Relaxed structures: Fm-3m Ca(100) on Pnma PtGe(001)

4 cells of Ca(100) on 3 of PtGe(001), with [001] along [100]; the film is strained by +3.6% and +0.3% in the plane and −2.9% along its normal. The learned potential PET-MAD placed the film on the substrate, for up to three pairs of terminations. DFT then relaxed up to 6 Å on each side of the interface, with the rest of the substrate held and the rest of the film rigid, and the same atoms of each slab alone.

The interface (Ca20Ge24Pt24), relaxed in r2SCAN+rVV10:
68
Lattice="0 5.7568 0 -11.1385 0 0 0 0 36" pbc="T T F"
Ge -10.21 4.033 6.524
Ge -6.497 4.033 6.524
Ge -2.784 4.033 6.524
Pt -8.357 5.697 7.264
Pt -4.644 5.697 7.264
Pt -0.931 5.697 7.264
Pt -8.36 2.88 7.777
Pt -4.647 2.88 7.777
Pt -0.934 2.88 7.777
Ge -10.211 1.155 8.372
Ge -6.498 1.155 8.372
Ge -2.785 1.155 8.372
Ge -8.354 4.653 9.535
Ge -4.641 4.653 9.535
Ge -0.929 4.653 9.535
Pt -10.213 2.902 10.176
Pt -6.501 2.902 10.176
Pt -2.788 2.902 10.176
Pt -10.211 0.027 10.832
Pt -6.498 0.027 10.832
Pt -2.785 0.027 10.832
Ge -8.354 1.809 11.48
Ge -4.641 1.809 11.48
Ge -0.928 1.809 11.48
Ge -10.21 4.033 12.546
Ge -6.508 3.996 12.57
Ge -2.773 3.996 12.57
Pt -4.642 0 13.206
Pt -8.359 0.064 13.261
Pt -0.926 0.064 13.261
Pt -4.64 2.845 13.836
Pt -8.421 2.928 13.821
Pt -0.858 2.928 13.822
Ge -6.472 1.075 14.616
Ge -2.812 1.073 14.617
Ge -10.211 1.221 14.64
Ge -4.643 4.509 15.615
Ge -8.36 4.723 15.645
Ge -0.924 4.72 15.645
Pt -6.681 2.974 16.163
Pt -2.603 2.973 16.162
Pt -10.2 2.929 16.526
Pt -10.214 0.077 16.948
Pt -6.152 0.14 17.005
Pt -3.136 0.14 17.006
Ge -8.096 1.58 17.744
Ge -1.19 1.579 17.742
Ca -4.642 2.704 18.119
Ca -8.074 4.386 18.621
Ca -1.212 4.385 18.619
Ge -4.644 5.634 19.092
Ca -10.213 1.584 19.616
Ca -6.906 1.28 20.869
Ca -2.381 1.279 20.87
Ca -4.644 4.259 21.662
Ca -10.215 4.389 21.867
Ca -10.214 1.415 24.183
Ca -4.645 1.415 24.183
Ca -7.429 4.293 24.183
Ca -1.86 4.293 24.183
Ca -7.428 1.411 26.861
Ca -1.859 1.411 26.861
Ca -10.213 4.29 26.861
Ca -4.644 4.29 26.861
Ca -10.208 1.409 29.471
Ca -4.639 1.409 29.471
Ca -7.423 4.288 29.471
Ca -1.854 4.288 29.471

The strained slab of Fm-3m Ca(100) alone (Ca20), relaxed in r2SCAN+rVV10:
20
Lattice="0 5.7568 0 -11.1385 0 0 0 0 24" pbc="T T F"
Ca -10.216 1.379 6.714
Ca -4.646 1.379 6.714
Ca -7.431 4.258 6.714
Ca -1.862 4.258 6.714
Ca -7.436 1.381 9.323
Ca -1.867 1.381 9.323
Ca -10.221 4.26 9.323
Ca -4.651 4.26 9.323
Ca -10.222 1.385 11.999
Ca -4.653 1.385 11.999
Ca -7.438 4.263 11.999
Ca -1.869 4.263 11.999
Ca -7.436 1.381 14.677
Ca -1.867 1.381 14.677
Ca -10.221 4.26 14.677
Ca -4.652 4.26 14.677
Ca -10.216 1.379 17.286
Ca -4.647 1.379 17.286
Ca -7.431 4.258 17.286
Ca -1.862 4.258 17.286
